Relaxed crystal structures

PdCuZn (Cmmm), relaxed in r2SCAN:
{"group": "Cmmm", "cell": {"a": 11.685, "b": 3.803, "c": 3.567}, "sites": [["Cu", "2b", 0.5, 0, 0], ["Cu", "2d", 0, 0, 0.5], ["Pd", "4g", 0.1617, 0, 0], ["Zn", "4h", 0.338, 0, 0.5]]}

PtCuZn (Cmmm), relaxed in r2SCAN:
{"group": "Cmmm", "cell": {"a": 11.674, "b": 3.798, "c": 3.62}, "sites": [["Cu", "2b", 0.5, 0, 0], ["Cu", "2d", 0, 0, 0.5], ["Pt", "4g", 0.1601, 0, 0], ["Zn", "4h", 0.3366, 0, 0.5]]}

PdCuZn (P4mm), relaxed in r2SCAN:
{"group": "P4mm", "cell": {"a": 2.92, "c": 9.244}, "sites": [["Pd", "1a", 0, 0, 0], ["Zn", "1b", 0.5, 0.5, 0.1708], ["Pd", "1a", 0, 0, 0.348], ["Zn", "1b", 0.5, 0.5, 0.5245], ["Cu", "1a", 0, 0, 0.6811], ["Cu", "1b", 0.5, 0.5, 0.8258]]}

PdCuZn (Cmcm), relaxed in r2SCAN:
{"group": "Cmcm", "cell": {"a": 2.911, "b": 12.855, "c": 4.227}, "sites": [["Pd", "4c", 0, 0.0857, 0.25], ["Zn", "4c", 0, 0.4143, 0.25], ["Cu", "4c", 0, 0.757, 0.25]]}

LiPdCu (Cmmm), relaxed in PBE:
{"group": "Cmmm", "cell": {"a": 11.969, "b": 3.774, "c": 3.511}, "sites": [["Cu", "2b", 0.5, 0, 0], ["Cu", "2d", 0, 0, 0.5], ["Pd", "4g", 0.1604, 0, 0], ["Li", "4h", 0.3366, 0, 0.5]]}

LiPdCu (Cmmm), relaxed in r2SCAN:
{"group": "Cmmm", "cell": {"a": 11.876, "b": 3.722, "c": 3.461}, "sites": [["Cu", "2b", 0.5, 0, 0], ["Cu", "2d", 0, 0, 0.5], ["Pd", "4g", 0.16, 0, 0], ["Li", "4h", 0.3365, 0, 0.5]]}

LiPtCu (P3m1), relaxed in PBE:
{"group": "P3m1", "cell": {"a": 2.703, "c": 6.542}, "sites": [["Li", "1a", 0, 0, 0], ["Pt", "1b", "1/3", "2/3", 0.3251], ["Cu", "1c", "2/3", "1/3", 0.6682]]}

LiPtCu (Cmmm), relaxed in PBE:
{"group": "Cmmm", "cell": {"a": 11.445, "b": 3.713, "c": 3.735}, "sites": [["Cu", "2b", 0.5, 0, 0], ["Cu", "2d", 0, 0, 0.5], ["Pt", "4g", 0.1605, 0, 0], ["Li", "4h", 0.3344, 0, 0.5]]}

LuCuSn (P63mc), relaxed in PBEsol:
{"group": "P6_3mc", "cell": {"a": 4.43, "c": 7.001}, "sites": [["Lu", "2a", 0, 0, 0], ["Cu", "2b", "1/3", "2/3", 0.3274], ["Sn", "2b", "1/3", "2/3", 0.731]]}
